Computed properties of CuNiSn4 (R-3m)

This crystal was derived from CoNiSn4 (R-3m; itself a constructed crystal) by replacing Co by Cu.

How was it computed?
The DFT code relaxed the cell in r2SCAN, with the DFT code's soft PAW datasets, plane waves to 500 eV, Gaussian smearing of 0.1 eV. A copy was also relaxed with the hybrid HSE06, PBEsol and the machine-learned potential PET-OMat-S.

Computing times, on virtual CPUs of a shared AMD EPYC server
Method | k-points | One run
r2SCAN | 10×10×10 | 79 s on 1 CPU
PBEsol | 10×10×10 | 54 s on 1 CPU
r2SCAN+rVV10 | 10×10×10 | 73 s on 1 CPU
HSE06 | 8×8×8 | 46 s on 8 CPUs
PET-OMat-S | n/a | under 1 s on 1 CPU
One run is the wall time to compute the 6-atom cell from scratch, at fixed geometry with those k-points, plus any analysis of its bands, orbitals and charges, which differs between methods.

The properties listed below are for a state with no moment on Ni. HSE06 tends to make a metal's bands too wide and its moments too large, so a GGA is often nearer to measurement. The density of states is a broadened average over interpolated bands, and can be 20% or more from the value at the Fermi level itself.

Where are the atoms?
The crystal is trigonal (R-3m). Its primitive cell in fractional coordinates:
a, b, c = 4.459, 4.459, 7.772 Å; α, β, γ = 90°, 106.67°, 120°
Cu 0 0 0
Ni 0 0.5 0.5
Sn 0.2536 0.1268 0.3804
Sn 0.7464 0.8732 0.6196
Sn 0.7548 0.3774 0.1323
Sn 0.2452 0.6226 0.8677

What does the calculation predict?
Property | r2SCAN | HSE06 | PBEsol | PET-OMat-S
Formation energy (eV/atom) | −0.016 | −0.057 | −0.119 | −0.077
Volume per atom (Å³) | 21.04 | 21.13 | 20.74 | 21.84
Bulk modulus (GPa) | n/a | n/a | 84 | 70
Density of states at E_F (states/eV per atom) | 0.33 | 0.30 | 0.36 | n/a
Shear modulus (GPa) | n/a | n/a | 22 | 21
Debye temperature from elasticity (K) | n/a | n/a | 205 | 198
Highest phonon at Γ (cm⁻¹) | 159 | 160 | 161 | 146

It has no band gap in r2SCAN. It has none in HSE06 either.

What is known of its stability?
At 0 K, r2SCAN finds no imaginary vibration at the zone centre.